Relaxed surfaces of RuRh7As4 (P-43m)

Miller indices refer to the conventional cell with roughly a = 5.7 Å. A slab's termination, or an adsorbate's site, needn't be the most stable one. Unless it was free, the lattice is the bulk crystal's, which may come from another functional.

A (111) slab (12 As, 21 Rh and 3 Ru atoms), relaxed in RPBE with the first 20 atoms held:
36
Lattice="8.164 0 0 4.082 7.0703 0 0 0 22.7524" pbc="T T F"
Rh 8.164 2.323 6.054
Rh 4.082 2.357 6.113
Rh 6.094 5.909 6.054
Rh 10.235 5.909 6.054
As 0 0 6.807
As 6.153 3.552 6.787
As 10.175 3.552 6.787
As 8.164 7.036 6.787
Ru 8.164 4.714 7.633
Rh 2.044 1.18 7.663
Rh 6.12 1.18 7.663
Rh 4.082 4.71 7.663
Rh 0 0 9.293
Rh 4.082 0 9.293
Rh 2.041 3.535 9.293
Rh 6.123 3.535 9.293
As 2.063 1.191 10.135
As 6.101 1.191 10.135
As 4.082 4.688 10.135
As 8.164 4.714 10.099
Ru 4.082 2.357 10.94
Rh 8.164 2.357 10.951
Rh 6.123 5.892 10.951
Rh 10.205 5.892 10.951
Rh 2.016 1.164 12.591
Rh 6.148 1.164 12.591
Rh 4.082 4.742 12.591
Rh 8.164 4.714 12.594
As 4.082 2.357 13.39
As 8.164 2.337 13.481
As 6.106 5.902 13.481
As 10.222 5.902 13.481
Ru 0 0 14.235
Rh 4.082 0.019 14.158
Rh 2.058 3.525 14.158
Rh 6.106 3.525 14.158

A (111) slab with H added as an adsorbate (12 As, 1 H, 21 Rh and 3 Ru atoms), relaxed in RPBE with the first 20 atoms held:
37
Lattice="8.164 0 0 4.082 7.0703 0 0 0 22.7524" pbc="T T F"
Rh 8.164 2.323 6.054
Rh 4.082 2.357 6.113
Rh 6.094 5.909 6.054
Rh 10.235 5.909 6.054
As 0 0 6.807
As 6.153 3.552 6.787
As 10.175 3.552 6.787
As 8.164 7.036 6.787
Ru 8.164 4.714 7.633
Rh 2.044 1.18 7.663
Rh 6.12 1.18 7.663
Rh 4.082 4.71 7.663
Rh 0 0 9.293
Rh 4.082 0 9.293
Rh 2.041 3.535 9.293
Rh 6.123 3.535 9.293
As 2.063 1.191 10.135
As 6.101 1.191 10.135
As 4.082 4.688 10.135
As 8.164 4.714 10.099
Ru 4.082 2.357 10.949
Rh 8.164 2.352 10.956
Rh 6.119 5.894 10.956
Rh 10.209 5.894 10.956
Rh 2.029 1.171 12.602
Rh 6.136 1.171 12.602
Rh 4.082 4.728 12.602
Rh 8.164 4.714 12.592
As 4.083 2.357 13.406
As 8.164 2.374 13.475
As 6.138 5.883 13.475
As 10.19 5.883 13.476
Ru 0 0 14.126
Rh 4.082 0.016 14.167
Rh 2.055 3.527 14.167
Rh 6.11 3.527 14.167
H 12.241 7.067 15.721

A (111) slab with H added as an adsorbate (12 As, 1 H, 21 Rh and 3 Ru atoms), relaxed in RPBE with the first 20 atoms held:
37
Lattice="8.164 0 0 4.082 7.0703 0 0 0 22.7524" pbc="T T F"
Rh 8.164 2.323 6.054
Rh 4.082 2.357 6.113
Rh 6.094 5.909 6.054
Rh 10.235 5.909 6.054
As 0 0 6.807
As 6.153 3.552 6.787
As 10.175 3.552 6.787
As 8.164 7.036 6.787
Ru 8.164 4.714 7.633
Rh 2.044 1.18 7.663
Rh 6.12 1.18 7.663
Rh 4.082 4.71 7.663
Rh 0 0 9.293
Rh 4.082 0 9.293
Rh 2.041 3.535 9.293
Rh 6.123 3.535 9.293
As 2.063 1.191 10.135
As 6.101 1.191 10.135
As 4.082 4.688 10.135
As 8.164 4.714 10.099
Rh 10.204 5.891 10.946
Ru 4.088 2.36 10.957
Rh 8.157 2.361 10.963
Rh 6.123 5.884 10.963
Rh 6.146 1.135 12.602
Rh 2.013 1.162 12.582
Rh 8.191 4.729 12.604
Rh 4.056 4.755 12.603
As 4.042 2.334 13.397
As 8.19 2.313 13.483
As 6.098 5.936 13.483
As 10.217 5.899 13.51
Rh 6.117 3.531 14.014
Rh 4.069 0.018 14.172
Rh 2.05 3.515 14.172
Ru 0.002 0.001 14.252
H 6.27 3.622 15.559

A (111) slab with S added as an adsorbate (12 As, 21 Rh, 3 Ru and 1 S atoms), relaxed in RPBE with the first 20 atoms held:
37
Lattice="8.164 0 0 4.082 7.0703 0 0 0 22.7524" pbc="T T F"
Rh 8.164 2.323 6.054
Rh 4.082 2.357 6.113
Rh 6.094 5.909 6.054
Rh 10.235 5.909 6.054
As 0 0 6.807
As 6.153 3.552 6.787
As 10.175 3.552 6.787
As 8.164 7.036 6.787
Ru 8.164 4.714 7.633
Rh 2.044 1.18 7.663
Rh 6.12 1.18 7.663
Rh 4.082 4.71 7.663
Rh 0 0 9.293
Rh 4.082 0 9.293
Rh 2.041 3.535 9.293
Rh 6.123 3.535 9.293
As 2.063 1.191 10.135
As 6.101 1.191 10.135
As 4.082 4.688 10.135
As 8.164 4.714 10.099
Ru 4.082 2.343 10.945
Rh 8.164 2.361 10.944
Rh 6.138 5.903 10.954
Rh 10.19 5.903 10.954
Rh 4.082 4.734 12.54
Rh 1.945 1.23 12.647
Rh 6.219 1.23 12.647
Rh 8.164 4.621 12.654
As 4.082 2.3 13.357
As 6.165 5.942 13.41
As 10.163 5.942 13.41
As 8.164 2.351 13.623
Rh 4.082 0.017 14.15
Rh 2.239 3.647 14.3
Rh 5.925 3.647 14.3
Ru 4.082 6.874 14.315
S 4.082 4.755 15.464

A (111) slab with S added as an adsorbate (12 As, 21 Rh, 3 Ru and 1 S atoms), relaxed in RPBE with the first 20 atoms held:
37
Lattice="8.164 0 0 4.082 7.0703 0 0 0 22.7524" pbc="T T F"
Rh 8.164 2.323 6.054
Rh 4.082 2.357 6.113
Rh 6.094 5.909 6.054
Rh 10.235 5.909 6.054
As 0 0 6.807
As 6.153 3.552 6.787
As 10.175 3.552 6.787
As 8.164 7.036 6.787
Ru 8.164 4.714 7.633
Rh 2.044 1.18 7.663
Rh 6.12 1.18 7.663
Rh 4.082 4.71 7.663
Rh 0 0 9.293
Rh 4.082 0 9.293
Rh 2.041 3.535 9.293
Rh 6.123 3.535 9.293
As 2.063 1.191 10.135
As 6.101 1.191 10.135
As 4.082 4.688 10.135
As 8.164 4.714 10.099
Rh 8.164 2.344 10.943
Rh 6.112 5.898 10.943
Rh 10.216 5.898 10.943
Ru 4.082 2.357 10.99
Rh 1.998 1.154 12.627
Rh 6.166 1.153 12.627
Rh 8.164 4.713 12.555
Rh 4.082 4.763 12.627
As 4.083 2.356 13.441
As 8.164 2.384 13.447
As 6.147 5.878 13.447
As 10.181 5.878 13.447
Rh 4.082 0.003 14.151
Rh 2.044 3.533 14.15
Rh 6.12 3.534 14.151
Ru 0 0 14.258
S 4.084 7.069 16.36
